Relaxed point defects in Ba2GaSe4 (P21/c)

Each is one defect in a periodic cell, named by the atoms that it adds and removes. Nearby atoms may have rearranged, and its site needn't be the most stable one. Unless it was free, the lattice is the bulk crystal's, which may come from another functional.

One interstitial Ga atom (Ba32Ga17Se64, charge +3), loosely relaxed in r2SCAN+rVV10:
113
Lattice="0 -12.8757 0 -13.2289 0 0.0012 5.1139 0 -19.9756" pbc="T T T"
Se -0.035 -8.089 -19.656
Se -0.068 -1.648 -19.685
Se 3.603 -11.368 -19.602
Se 3.606 -4.928 -19.606
Ba 3.228 -1.7 -19.287
Ba 3.343 -8.145 -19.247
Ba 0.185 -11.324 -19.005
Ba 0.19 -4.879 -19.019
Ga -5.792 -7.478 -18.122
Ga -5.68 -1.026 -18.068
Ga -3.447 -10.739 -18.031
Ga -3.44 -4.329 -18.049
Se -3.618 -8.319 -17.781
Se -3.555 -1.906 -17.699
Se -5.689 -5.136 -17.474
Se -5.689 -11.579 -17.44
Se -7.609 -1.928 -16.904
Se -7.483 -8.259 -16.6
Se 1.856 -9.342 -16.453
Se 1.836 -6.958 -16.478
Se 1.841 -0.5 -16.475
Se -1.843 -11.312 -16.372
Se -1.825 -4.87 -16.386
Se 1.833 -2.89 -16.448
Ba -8.776 -5.017 -16.275
Ba -8.719 -11.385 -16.229
Ba -1.135 -8.099 -15.738
Ba -1.112 -1.639 -15.577
Se -7.145 -2.413 -14.616
Ga -6.415 -8.072 -14.414
Ba -4.399 -11.447 -14.267
Ba -4.396 -4.768 -14.338
Se -3.934 -8.123 -13.809
Se -7.273 -0.127 -13.739
Ba 3.067 -8.136 -13.575
Ba 2.982 -1.66 -13.575
Se -7.336 -6.109 -13.481
Se -3.744 -1.722 -13.492
Se -7.355 -10.024 -13.396
Se 2.304 -11.366 -13.281
Se 2.382 -4.933 -13.271
Se -0.026 -8.498 -12.587
Se 0.073 -2.058 -12.452
Se -1.825 -5.194 -12.402
Se -1.822 -11.671 -12.326
Ga 0.405 -10.878 -11.983
Ga 0.459 -4.443 -11.994
Ga -2.132 -7.52 -11.946
Ga -2.105 -1.163 -11.871
Ba -5.865 -8.067 -10.873
Ba -5.75 -1.596 -10.834
Ba -8.963 -11.368 -10.682
Ba -8.993 -4.964 -10.613
Se -9.119 -1.747 -10.367
Se -5.577 -11.275 -10.292
Se -9.229 -8.165 -10.287
Se -5.6 -4.813 -10.325
Se -2.737 -8.028 -9.761
Se 0.971 -11.19 -9.656
Se 0.949 -4.769 -9.656
Se -2.655 -1.58 -9.621
Ba 0.724 -7.988 -9.233
Ba 0.753 -1.542 -9.209
Ba -2.409 -11.222 -9
Ba -2.426 -4.786 -9.018
Ga -6.106 -11.693 -8.008
Ga -6.115 -5.241 -8.031
Ga -8.604 -2.021 -7.969
Ga -8.636 -8.46 -7.919
Se -6.4 -7.634 -7.634
Se -6.387 -1.201 -7.6
Se -8.322 -10.845 -7.441
Se -8.316 -4.396 -7.423
Se -10.523 -7.879 -6.666
Se -10.479 -1.435 -6.705
Se -0.865 -6.746 -6.557
Se -0.888 -9.143 -6.535
Se -0.853 -2.707 -6.497
Se -0.832 -0.311 -6.517
Se -4.421 -11.137 -6.432
Se -4.427 -4.707 -6.45
Ba -11.329 -11.144 -6.232
Ba -11.329 -4.696 -6.229
Ba -3.775 -7.934 -5.654
Ba -3.755 -1.499 -5.672
Ba -6.926 -11.188 -4.317
Ba -6.922 -4.738 -4.31
Ba 0.599 -7.916 -3.802
Ba 0.598 -1.477 -3.777
Se -6.245 -7.962 -3.561
Se -6.247 -1.526 -3.578
Se -9.864 -12.376 -3.483
Se -9.873 -9.982 -3.497
Se -9.861 -5.904 -3.506
Se -9.873 -3.509 -3.491
Se -0.252 -11.093 -3.317
Se -0.257 -4.667 -3.322
Se -2.366 -7.677 -2.487
Se -2.374 -1.22 -2.513
Se -4.337 -10.927 -2.3
Se -4.327 -4.485 -2.313
Ga -2.09 -11.7 -2
Ga -2.089 -5.28 -2.001
Ga -4.593 -2.091 -1.969
Ga -4.589 -8.536 -1.948
Ba -8.29 -8.01 -1.081
Ba -8.277 -1.569 -1.069
Ba -11.482 -11.155 -0.792
Ba -11.476 -4.713 -0.802
Se -8.084 -11.253 -0.301
Se -11.725 -7.924 -0.336
Se -8.071 -4.808 -0.322
Se -11.757 -1.49 -0.23

One interstitial Ga atom (Ba32Ga17Se64, charge -1), loosely relaxed in r2SCAN+rVV10:
113
Lattice="0 -12.8757 0 -13.2289 0 0.0012 5.1139 0 -19.9756" pbc="T T T"
Se 3.682 -11.312 -19.663
Se -0.04 -8.073 -19.667
Se 3.664 -4.889 -19.748
Se -0.078 -1.627 -19.727
Ba 3.254 -1.704 -19.185
Ba 3.31 -8.039 -19.052
Ba 0.213 -4.855 -19.109
Ba 0.337 -11.317 -18.814
Ga -5.778 -7.478 -18.119
Ga -3.462 -4.255 -18.102
Ga -5.984 -1.114 -18.097
Ga -3.481 -10.794 -18.041
Se -3.618 -8.355 -17.76
Se -3.734 -1.878 -17.685
Se -5.68 -5.121 -17.563
Se -5.74 -11.601 -17.517
Se -7.844 -1.758 -16.856
Se -7.458 -8.229 -16.578
Se 1.781 -3.533 -16.562
Se 1.765 -0.443 -16.569
Se 1.937 -9.454 -16.544
Se 1.828 -6.18 -16.535
Se -1.88 -4.895 -16.473
Se -1.88 -11.337 -16.378
Ba -8.837 -11.505 -16.178
Ba -8.538 -4.805 -16.14
Ba -0.887 -8.068 -15.936
Ba -1.001 -1.741 -15.768
Ba -4.464 -11.593 -14.355
Ga -6.345 -8.115 -14.417
Ba -4.422 -4.7 -14.374
Se -3.826 -8.151 -13.878
Ba 3.08 -8.117 -13.874
Ba 2.987 -1.752 -13.914
Se -7.227 -2.924 -13.455
Se -3.588 -1.726 -13.541
Se -7.274 -0.461 -13.457
Se -7.26 -10.063 -13.442
Se -7.246 -6.182 -13.406
Se 2.365 -11.392 -13.249
Se 2.38 -4.984 -13.137
Se 0.034 -8.462 -12.65
Se 0.183 -2.007 -12.455
Se -1.823 -5.154 -12.379
Se -1.809 -11.605 -12.313
Ga 0.45 -10.848 -12.028
Ga -2.114 -7.518 -12.048
Ga 0.465 -4.392 -11.944
Ga -1.997 -1.114 -11.919
Ba -5.799 -8.097 -10.904
Ba -8.853 -11.375 -10.788
Ba -5.68 -1.644 -10.846
Ba -8.835 -4.836 -10.719
Se -9.136 -8.118 -10.329
Se -5.492 -4.864 -10.251
Se -5.494 -11.289 -10.248
Se -9.141 -1.671 -10.209
Se -2.647 -8.024 -9.817
Se 1.011 -11.154 -9.67
Se -2.544 -1.573 -9.657
Se 0.976 -4.724 -9.595
Ba 0.797 -7.954 -9.32
Ba 0.842 -1.505 -9.195
Ba -2.357 -11.223 -9.011
Ba -2.373 -4.773 -9.011
Ga -6.057 -11.722 -7.987
Ga -8.597 -8.47 -7.99
Ga -6.058 -5.29 -7.988
Ga -8.585 -2.013 -7.898
Se -6.349 -7.68 -7.613
Se -6.34 -1.224 -7.562
Se -8.279 -10.857 -7.464
Se -8.265 -4.417 -7.417
Se -10.49 -7.891 -6.726
Se -0.847 -9.157 -6.583
Se -0.83 -6.764 -6.58
Se -10.449 -1.454 -6.579
Se -0.818 -2.681 -6.488
Se -0.803 -0.284 -6.509
Se -4.375 -11.144 -6.401
Se -4.375 -4.729 -6.406
Ba -11.285 -11.129 -6.266
Ba -11.297 -4.716 -6.259
Ba -3.726 -7.948 -5.623
Ba -3.719 -1.507 -5.638
Ba -6.889 -11.159 -4.293
Ba -6.9 -4.744 -4.294
Ba 0.611 -7.93 -3.803
Ba 0.631 -1.47 -3.751
Se -9.829 -12.308 -3.555
Se -6.22 -7.955 -3.555
Se -9.843 -3.563 -3.557
Se -6.262 -1.513 -3.599
Se -9.838 -9.913 -3.519
Se -9.831 -5.96 -3.526
Se -0.22 -4.692 -3.455
Se -0.226 -11.088 -3.376
Se -2.345 -7.689 -2.476
Se -2.363 -1.19 -2.523
Se -4.261 -4.444 -2.423
Se -4.32 -10.939 -2.258
Ga -2.031 -5.274 -2.066
Ga -2.046 -11.669 -1.997
Ga -4.586 -2.063 -1.989
Ga -4.568 -8.553 -1.931
Ba -8.272 -8 -1.033
Ba -8.29 -1.523 -1.03
Ba -11.483 -4.705 -0.854
Ba -11.446 -11.148 -0.806
Se -11.64 -1.48 -0.463
Se -8.082 -4.768 -0.382
Se -8.026 -11.225 -0.32
Se -11.71 -7.921 -0.346

One interstitial Ga atom (Ba32Ga17Se64, charge -3), loosely relaxed in r2SCAN+rVV10:
113
Lattice="0 -12.8757 0 -13.2289 0 0.0012 5.1139 0 -19.9756" pbc="T T T"
Se 3.643 -11.351 -19.752
Se -0.019 -8.081 -19.759
Se 3.65 -4.912 -19.662
Se 0.032 -1.667 -19.654
Ba 3.341 -8.169 -19.281
Ba 0.189 -11.311 -19.15
Ba 3.38 -1.64 -19.2
Ba 0.305 -4.895 -19.077
Ga -3.51 -10.759 -18.073
Ga -5.986 -7.623 -18.043
Ga -3.421 -4.287 -17.966
Ga -6.019 -1.179 -17.934
Se -3.725 -8.37 -17.726
Se -5.692 -11.649 -17.517
Se -3.723 -1.95 -17.522
Se -5.572 -5.241 -17.399
Se -7.906 -8.175 -16.821
Se -7.908 -1.751 -16.676
Se 1.721 -6.85 -16.585
Se 1.727 -12.564 -16.503
Se 1.716 -10.103 -16.518
Se 1.802 -2.971 -16.506
Se -1.93 -11.354 -16.424
Ba -8.506 -11.324 -16.105
Ba -8.589 -4.984 -16.133
Se -1.659 -4.905 -16.103
Ba -1.112 -8.334 -15.673
Ba -1.042 -1.471 -15.668
Ga 0.84 -4.901 -15.559
Ba -4.525 -11.292 -14.222
Ba -4.614 -4.964 -14.117
Ba 3.028 -8.32 -13.862
Ba 3.343 -1.6 -13.792
Se -3.643 -1.688 -13.636
Se -3.634 -8.125 -13.537
Se -7.358 -6.858 -13.451
Se -7.409 -3.611 -13.462
Se -7.315 -12.579 -13.416
Se -7.274 -9.494 -13.446
Se 1.924 -5.103 -13.399
Se 2.315 -11.422 -13.113
Se 0.191 -1.953 -12.534
Se 0.153 -8.41 -12.441
Se -1.795 -11.582 -12.317
Se -1.948 -5.118 -12.178
Ga -2.06 -1.104 -11.976
Ga 0.443 -10.808 -11.865
Ga -2.047 -7.544 -11.883
Ga 0.251 -4.29 -11.877
Ba -5.862 -1.657 -11.18
Ba -5.735 -8.111 -10.889
Ba -8.833 -4.965 -10.934
Ba -8.771 -11.301 -10.793
Se -9.197 -1.716 -10.413
Se -5.432 -11.311 -10.277
Se -9.174 -8.13 -10.272
Se -5.497 -4.863 -10.28
Se 1.051 -4.723 -9.684
Se -2.602 -1.6 -9.732
Se -2.577 -8.02 -9.624
Se 0.989 -11.147 -9.539
Ba 0.795 -1.504 -9.264
Ba 0.825 -7.944 -9.162
Ba -2.359 -11.241 -8.964
Ba -2.383 -4.778 -8.903
Ga -8.605 -2.07 -8.09
Ga -6.052 -11.784 -8.036
Ga -8.606 -8.493 -7.953
Ga -6.101 -5.322 -8.029
Se -6.338 -1.31 -7.759
Se -6.351 -7.707 -7.626
Se -8.331 -4.468 -7.576
Se -8.263 -10.903 -7.48
Se -10.463 -1.466 -6.809
Se -10.445 -7.898 -6.65
Se -0.762 -6.715 -6.466
Se -0.82 -2.747 -6.528
Se -0.816 -0.349 -6.531
Se -4.428 -11.206 -6.394
Se -0.785 -9.116 -6.45
Se -4.473 -4.74 -6.387
Ba -11.198 -11.195 -6.088
Ba -11.155 -4.676 -5.965
Ba -3.717 -7.963 -5.688
Ba -3.762 -1.539 -5.69
Ba -7.045 -11.224 -4.27
Ba -7.076 -4.668 -4.272
Ba 0.553 -1.492 -3.754
Ba 0.851 -7.943 -3.738
Se -6.204 -7.942 -3.629
Se -9.836 -9.968 -3.452
Se -6.194 -1.511 -3.529
Se -9.775 -0.115 -3.461
Se -0.216 -11.127 -3.417
Se -9.761 -6.081 -3.399
Se -9.771 -2.805 -3.438
Se -0.192 -4.667 -3.332
Se -2.302 -7.662 -2.572
Se -2.372 -1.247 -2.523
Se -4.288 -10.906 -2.449
Se -4.302 -4.516 -2.37
Ga -2.054 -11.713 -2.083
Ga -4.542 -8.512 -2.04
Ga -2.035 -5.278 -2.017
Ga -4.554 -2.13 -1.951
Ba -8.361 -8.021 -1.193
Ba -11.386 -11.245 -0.922
Ba -11.302 -4.718 -0.908
Ba -8.239 -1.553 -0.896
Se -11.68 -7.953 -0.379
Se -8.038 -11.228 -0.333
Se -11.651 -1.547 -0.267
Se -7.943 -4.828 -0.183

One interstitial Se atom (Ba32Ga16Se65, charge +2), loosely relaxed in r2SCAN+rVV10:
113
Lattice="0 -12.8757 0 -13.2289 0 0.0012 5.1139 0 -19.9756" pbc="T T T"
Se -0.034 -8.066 -19.705
Se 3.602 -4.9 -19.66
Se -0.035 -1.627 -19.707
Se 3.601 -11.337 -19.615
Ba 3.315 -1.674 -19.251
Ba 3.328 -8.109 -19.244
Ba 0.218 -4.862 -19.069
Ba 0.194 -11.299 -19.007
Ga -3.404 -4.307 -18.099
Ga -3.465 -10.742 -18.02
Ga -5.816 -7.462 -18.027
Ga -5.804 -1.093 -17.98
Se -3.643 -8.326 -17.688
Se -3.609 -1.902 -17.702
Se -5.67 -5.09 -17.564
Se -5.701 -11.59 -17.441
Se -7.631 -8.124 -16.567
Se -7.697 -1.814 -16.633
Se 1.836 -9.324 -16.503
Se 1.801 -6.936 -16.484
Se -1.759 -4.887 -16.481
Se 1.811 -2.89 -16.491
Se 1.832 -0.502 -16.487
Se -1.824 -11.317 -16.4
Ba -8.781 -4.939 -16.35
Ba -8.712 -11.369 -16.198
Ba -1.117 -8.114 -15.628
Ba -1.111 -1.653 -15.608
Ba -4.331 -4.921 -14.5
Se -7.087 -2.878 -14.494
Se -7.134 -6.953 -14.436
Ba -4.366 -11.35 -14.283
Ba 3.106 -8.2 -13.644
Se -3.682 -8.132 -13.604
Se -3.68 -1.725 -13.58
Ba 3.134 -1.702 -13.639
Se -7.329 -12.585 -13.51
Se -7.329 -10.16 -13.502
Se 2.28 -11.423 -13.327
Se 2.448 -4.964 -13.215
Se 0.144 -8.445 -12.473
Se 0.164 -2.018 -12.471
Se -1.765 -5.198 -12.388
Se -6.826 -4.917 -12.399
Se -1.783 -11.638 -12.325
Ga 0.447 -10.839 -11.985
Ga -2.07 -7.581 -11.959
Ga 0.474 -4.412 -12.021
Ga -2.063 -1.153 -11.944
Ba -5.816 -8.13 -11.127
Ba -5.803 -1.58 -11.085
Ba -8.948 -11.386 -10.776
Se -9.193 -8.184 -10.385
Ba -9.258 -4.977 -10.37
Se -5.547 -11.272 -10.328
Se -5.557 -4.791 -10.285
Se -9.16 -1.756 -10.335
Se -2.712 -8 -9.72
Se -2.687 -1.592 -9.704
Se 1.011 -11.186 -9.644
Se 0.857 -4.745 -9.609
Ba 0.701 -8.006 -9.223
Ba 0.733 -1.508 -9.219
Ba -2.354 -4.788 -9.063
Ba -2.406 -11.22 -9.046
Ga -6.096 -11.73 -8.067
Ga -8.651 -8.559 -8.032
Ga -6.318 -5.399 -7.974
Ga -8.601 -1.968 -7.97
Se -6.392 -7.77 -7.791
Se -6.336 -1.255 -7.746
Se -8.333 -10.927 -7.499
Se -8.363 -4.363 -7.303
Se -10.468 -7.873 -6.724
Se -10.486 -1.45 -6.681
Se -4.511 -4.721 -6.619
Se -4.438 -11.154 -6.462
Se -0.88 -9.152 -6.497
Se -0.86 -6.757 -6.518
Se -0.876 -2.695 -6.491
Se -0.854 -0.3 -6.515
Ba -11.319 -11.139 -6.257
Ba -11.39 -4.708 -6.196
Ba -3.797 -7.937 -5.728
Ba -3.785 -1.502 -5.697
Ba -6.934 -11.154 -4.339
Ba -6.923 -4.707 -4.26
Ba 0.603 -7.932 -3.775
Ba 0.601 -1.464 -3.769
Se -6.263 -7.936 -3.595
Se -6.263 -1.491 -3.589
Se -9.858 -12.351 -3.502
Se -9.872 -9.956 -3.492
Se -9.852 -5.925 -3.509
Se -9.876 -3.527 -3.501
Se -0.226 -11.093 -3.307
Se -0.23 -4.663 -3.348
Se -2.373 -7.657 -2.53
Se -2.368 -1.19 -2.514
Se -4.289 -4.442 -2.398
Se -4.333 -10.904 -2.336
Ga -2.085 -11.671 -2.004
Ga -4.594 -8.514 -1.991
Ga -2.073 -5.268 -2.039
Ga -4.584 -2.054 -1.992
Ba -8.286 -7.996 -1.03
Ba -8.287 -1.537 -1.042
Ba -11.465 -11.168 -0.766
Ba -11.467 -4.728 -0.815
Se -8.034 -4.778 -0.382
Se -8.075 -11.222 -0.301
Se -11.728 -7.953 -0.26
Se -11.716 -1.503 -0.236

One interstitial Se atom (Ba32Ga16Se65, charge -2), loosely relaxed in r2SCAN+rVV10:
113
Lattice="0 -12.8757 0 -13.2289 0 0.0012 5.1139 0 -19.9756" pbc="T T T"
Se 0.619 -1.49 -19.961
Se -0.068 -8.05 -19.665
Se 3.565 -11.389 -19.558
Se 3.545 -4.949 -19.6
Ba 3.315 -8.154 -19.202
Ba 3.646 -1.727 -19.162
Ba 0.15 -4.735 -18.976
Ba 0.125 -11.353 -18.911
Se -1.418 -1.696 -18.661
Ga -3.496 -10.8 -17.971
Ga -6.044 -7.651 -17.965
Ga -3.519 -4.429 -17.955
Ga -5.989 -1.158 -17.873
Se -3.78 -8.404 -17.659
Se -5.712 -11.65 -17.382
Se -5.755 -5.275 -17.435
Se -3.893 -2.125 -17.242
Se -7.904 -8.224 -16.646
Se 1.73 -9.331 -16.459
Se 1.717 -6.936 -16.466
Se 1.77 -2.908 -16.509
Se -7.822 -1.769 -16.527
Se 1.762 -0.52 -16.497
Se -1.84 -4.987 -16.361
Se -1.877 -11.319 -16.306
Ba -8.75 -11.374 -16.213
Ba -8.742 -4.976 -16.211
Ba -1.203 -8.138 -15.622
Ba -1.126 -1.674 -15.444
Ba -4.372 -4.875 -14.291
Ba -4.385 -11.345 -14.222
Ba 3.139 -8.148 -13.698
Ba 3.138 -1.729 -13.697
Se -7.331 -12.551 -13.483
Se -7.316 -10.153 -13.473
Se -3.739 -8.109 -13.547
Se -7.315 -6.134 -13.46
Se -7.316 -3.739 -13.482
Se -3.73 -1.696 -13.47
Se 2.311 -11.403 -13.377
Se 2.292 -4.959 -13.314
Se 0.144 -8.411 -12.486
Se -1.742 -11.652 -12.37
Se -1.794 -5.139 -12.257
Se 0.185 -1.978 -12.341
Ga 0.482 -10.813 -12.021
Ga -2.076 -7.53 -11.932
Ga 0.467 -4.388 -11.936
Ga -2.067 -1.142 -11.862
Ba -5.775 -8.077 -10.947
Ba -5.795 -1.672 -10.946
Ba -8.951 -11.362 -10.77
Ba -8.937 -4.918 -10.735
Se -5.549 -11.304 -10.351
Se -9.153 -8.146 -10.343
Se -5.529 -4.857 -10.281
Se -9.181 -1.704 -10.317
Se 1.059 -11.198 -9.726
Se -2.663 -8.001 -9.698
Se 1.078 -4.767 -9.639
Se -2.686 -1.573 -9.63
Ba -2.38 -11.188 -9.088
Ba 0.711 -8.022 -9.125
Ba 0.665 -1.508 -8.995
Ba -2.27 -4.801 -8.838
Ga -6.084 -11.77 -8.089
Ga -8.571 -8.496 -8.002
Ga -6.097 -5.294 -8.028
Ga -8.585 -2.065 -7.985
Se -6.333 -1.281 -7.675
Se -6.337 -7.697 -7.646
Se -8.275 -10.896 -7.529
Se -8.336 -4.458 -7.481
Se -10.409 -7.912 -6.677
Se -10.383 -1.454 -6.611
Se -0.833 -12.43 -6.547
Se -4.457 -11.149 -6.494
Se -0.85 -9.694 -6.526
Se -0.798 -6.772 -6.536
Se -0.833 -2.973 -6.541
Se -4.451 -4.73 -6.415
Ba -11.187 -11.117 -6.277
Ba -11.443 -4.771 -6.278
Ba -3.517 -1.443 -5.907
Ba -3.623 -7.998 -5.735
Ba -6.908 -11.177 -4.37
Ba -6.964 -4.806 -4.393
Ba 0.539 -1.463 -4.086
Ba 0.54 -7.988 -3.884
Se -6.214 -1.568 -3.721
Se -6.234 -7.997 -3.58
Se -9.857 -12.359 -3.498
Se -9.883 -5.991 -3.473
Se -9.914 -3.593 -3.531
Se -9.853 -9.964 -3.443
Se -0.239 -4.686 -3.245
Se -0.197 -11.121 -3.148
Se -2.284 -1.251 -2.576
Se -2.38 -7.718 -2.485
Se -4.36 -10.964 -2.258
Se -4.374 -4.595 -2.34
Ga -4.485 -2.205 -2.271
Ga -2.091 -5.318 -1.991
Ga -2.098 -11.73 -1.944
Ga -4.605 -8.558 -1.939
Ba -8.39 -1.571 -1.207
Ba -8.307 -8.003 -0.994
Ba -11.486 -4.787 -0.756
Ba -11.456 -11.189 -0.695
Se -8.095 -11.247 -0.27
Se -11.719 -7.981 -0.324
Se -8.144 -4.786 -0.265
Se -11.564 -1.543 -0.242

One interstitial Se atom (Ba32Ga16Se65, charge -4), relaxed in r2SCAN+rVV10:
113
Lattice="0 -12.8757 0 -13.2289 0 0.0012 5.1139 0 -19.9756" pbc="T T T"
Se -0.093 -8.014 -19.685
Se 3.535 -11.364 -19.64
Se 3.489 -4.939 -19.557
Ba 3.575 -1.696 -19.3
Ba 3.292 -8.146 -19.195
Ba 0.099 -11.318 -18.886
Ba 0.099 -4.707 -18.932
Se -1.545 -1.677 -18.633
Ga -3.53 -10.775 -17.966
Ga -6.072 -7.66 -17.976
Ga -6.023 -1.132 -17.985
Ga -3.565 -4.428 -17.919
Se -3.785 -8.374 -17.692
Se -5.749 -11.636 -17.446
Se -5.788 -5.282 -17.422
Se -3.951 -2.107 -17.234
Se -7.899 -1.763 -16.758
Se -7.943 -8.248 -16.719
Se 1.754 -2.848 -16.566
Se 1.734 -0.457 -16.552
Se 1.744 -9.348 -16.472
Se 1.73 -6.947 -16.456
Se -1.949 -11.309 -16.273
Se -1.913 -4.97 -16.309
Ba -8.669 -11.41 -15.995
Ba -8.694 -4.912 -16.014
Ba -1.191 -8.13 -15.599
Ba -1.146 -1.666 -15.426
Ba -4.563 -4.817 -14.169
Ba -4.536 -11.404 -14.116
Ba 3.321 -8.15 -13.699
Ba 3.031 -1.687 -13.714
Se -3.693 -8.121 -13.582
Se -7.337 -6.209 -13.457
Se -7.305 -10.056 -13.433
Se 2.274 -4.921 -13.398
Se -7.28 -2.977 -13.434
Se -3.665 -1.684 -13.385
Se -7.296 -0.346 -13.413
Se 2.274 -11.4 -13.338
Se 0.21 -8.397 -12.479
Se -1.756 -5.161 -12.403
Se 0.178 -1.927 -12.308
Se -1.795 -11.557 -12.223
Ga 0.472 -10.787 -11.957
Ga -2.037 -7.556 -11.972
Ga 0.473 -4.356 -11.999
Ga -2.04 -1.06 -11.794
Ba -5.871 -8.087 -11.156
Ba -8.827 -11.357 -10.881
Ba -8.834 -4.826 -10.94
Ba -5.764 -1.628 -10.828
Se -5.475 -4.858 -10.361
Se -5.454 -11.263 -10.265
Se -9.203 -8.095 -10.327
Se -9.217 -1.656 -10.222
Se 1.105 -11.17 -9.661
Se -2.635 -7.99 -9.733
Se 1.108 -4.743 -9.718
Se -2.634 -1.533 -9.554
Ba 0.734 -7.922 -9.145
Ba -2.336 -4.783 -9.115
Ba 0.726 -1.561 -8.979
Ba -2.236 -11.146 -8.844
Ga -6.045 -5.34 -8.125
Ga -6.063 -11.682 -8.03
Ga -8.579 -8.485 -8.033
Ga -8.578 -2.04 -7.951
Se -6.313 -7.722 -7.731
Se -8.249 -4.457 -7.578
Se -6.361 -1.194 -7.568
Se -8.316 -10.875 -7.524
Se -10.392 -7.892 -6.659
Se -0.811 -9.131 -6.534
Se -0.824 -6.183 -6.535
Se -4.432 -4.718 -6.505
Se -0.832 -3.475 -6.512
Se -10.36 -1.466 -6.526
Se -0.754 -0.063 -6.533
Se -4.42 -11.119 -6.397
Ba -11.418 -11.082 -6.298
Ba -11.161 -4.757 -6.321
Ba -3.496 -1.532 -5.964
Ba -3.618 -7.876 -5.785
Ba -6.94 -4.794 -4.456
Ba -6.948 -11.152 -4.41
Ba 0.546 -1.532 -4.047
Ba 0.526 -7.876 -3.902
Se -6.231 -1.562 -3.773
Se -9.893 -12.319 -3.564
Se -6.244 -7.965 -3.617
Se -9.893 -9.921 -3.473
Se -9.879 -3.593 -3.523
Se -9.855 -5.988 -3.448
Se -0.248 -11.076 -3.262
Se -0.232 -4.651 -3.145
Se -2.344 -1.2 -2.671
Se -2.407 -7.677 -2.502
Se -4.417 -10.933 -2.255
Se -4.391 -4.561 -2.343
Ga -4.523 -2.166 -2.283
Ga -2.132 -11.671 -2.014
Ga -4.63 -8.527 -1.959
Ga -2.112 -5.292 -1.928
Ba -8.375 -1.53 -1.259
Ba -8.323 -7.989 -1.008
Ba -11.506 -11.15 -0.763
Ba -11.482 -4.762 -0.696
Se -11.721 -7.949 -0.364
Se -11.565 -1.505 -0.374
Se -8.12 -11.227 -0.278
Se -8.173 -4.764 -0.241
Se -4.604 -1.457 0.001

One interstitial Se atom (Ba32Ga16Se65, charge +1, atomic moments summing to 0.7 μB), loosely relaxed in r2SCAN+rVV10:
113
Lattice="0 -12.8757 0 -13.2289 0 0.0012 5.1139 0 -19.9756" pbc="T T T"
Se -0.027 -8.059 -19.685
Se 3.624 -4.899 -19.679
Se -0.029 -1.615 -19.685
Se 3.608 -11.335 -19.633
Ba 3.346 -1.667 -19.252
Ba 3.353 -8.113 -19.247
Ba 0.209 -11.291 -19.004
Ba 0.241 -4.854 -19.047
Ga -5.896 -7.524 -18.067
Ga -3.435 -4.316 -18.111
Ga -3.473 -10.747 -18.031
Ga -5.903 -1.111 -18.024
Se -3.693 -8.34 -17.698
Se -3.693 -1.926 -17.688
Se -5.683 -5.14 -17.593
Se -5.7 -11.604 -17.478
Se -7.723 -8.194 -16.691
Se -7.787 -1.737 -16.703
Se 1.812 -9.317 -16.5
Se 1.789 -6.926 -16.483
Se -1.776 -4.892 -16.498
Se 1.794 -2.891 -16.496
Se 1.796 -0.5 -16.486
Se -1.827 -11.323 -16.413
Ba -8.757 -4.927 -16.405
Ba -8.707 -11.376 -16.214
Ba -1.141 -8.116 -15.647
Ba -1.142 -1.665 -15.643
Ba -4.331 -4.927 -14.507
Se -7.154 -6.848 -14.369
Se -7.111 -3.024 -14.362
Ba -4.376 -11.353 -14.305
Ba 3.119 -8.188 -13.662
Ba 3.138 -1.71 -13.661
Se -3.699 -8.134 -13.591
Se -3.693 -1.723 -13.585
Se -7.324 -12.574 -13.487
Se -7.317 -10.154 -13.491
Se 2.29 -11.418 -13.322
Se 2.434 -4.968 -13.184
Se -7.053 -4.93 -12.695
Se 0.142 -8.44 -12.49
Se 0.155 -2.026 -12.491
Se -1.788 -5.191 -12.36
Se -1.787 -11.635 -12.334
Ga 0.446 -10.834 -11.996
Ga -2.072 -7.575 -11.958
Ga 0.461 -4.421 -12.005
Ga -2.062 -1.153 -11.959
Ba -5.794 -8.099 -11.061
Ba -5.787 -1.627 -11.056
Ba -8.938 -11.382 -10.769
Se -9.161 -8.178 -10.37
Se -5.54 -11.281 -10.316
Ba -9.204 -4.972 -10.342
Se -9.145 -1.755 -10.326
Se -5.596 -4.822 -10.171
Se 1.011 -11.184 -9.654
Se -2.683 -8.013 -9.712
Se -2.666 -1.588 -9.71
Se 0.855 -4.744 -9.598
Ba 0.711 -7.995 -9.232
Ba 0.735 -1.515 -9.234
Ba -2.398 -11.225 -9.044
Ba -2.432 -4.787 -9.012
Ga -6.088 -11.731 -8.054
Ga -8.609 -8.518 -8.006
Ga -8.59 -2 -7.951
Ga -6.18 -5.338 -7.909
Se -6.364 -7.737 -7.704
Se -6.333 -1.252 -7.718
Se -8.316 -10.901 -7.495
Se -8.308 -4.368 -7.263
Se -10.467 -7.87 -6.73
Se -10.489 -1.441 -6.694
Se -4.421 -11.164 -6.455
Se -0.862 -9.166 -6.507
Se -0.849 -6.771 -6.517
Se -0.864 -2.683 -6.498
Se -0.845 -0.288 -6.523
Se -4.44 -4.747 -6.403
Ba -11.307 -11.134 -6.272
Ba -11.364 -4.7 -6.219
Ba -3.773 -7.966 -5.684
Ba -3.772 -1.506 -5.678
Ba -6.923 -11.151 -4.342
Ba -6.913 -4.71 -4.216
Ba 0.615 -7.927 -3.783
Ba 0.613 -1.459 -3.777
Se -6.258 -7.943 -3.568
Se -6.256 -1.485 -3.562
Se -9.844 -12.346 -3.521
Se -9.86 -9.952 -3.515
Se -9.853 -5.913 -3.525
Se -9.873 -3.516 -3.511
Se -0.233 -4.658 -3.371
Se -0.222 -11.092 -3.324
Se -2.368 -7.653 -2.53
Se -2.365 -1.19 -2.523
Se -4.323 -10.897 -2.337
Se -4.293 -4.44 -2.345
Ga -2.068 -5.262 -2.051
Ga -2.076 -11.672 -2.013
Ga -4.587 -8.509 -1.965
Ga -4.578 -2.048 -1.966
Ba -8.289 -7.987 -1.022
Ba -8.292 -1.527 -1.018
Ba -11.449 -11.162 -0.787
Ba -11.452 -4.719 -0.836
Se -11.701 -7.941 -0.365
Se -8.006 -4.768 -0.389
Se -8.049 -11.211 -0.313
Se -11.69 -1.492 -0.34
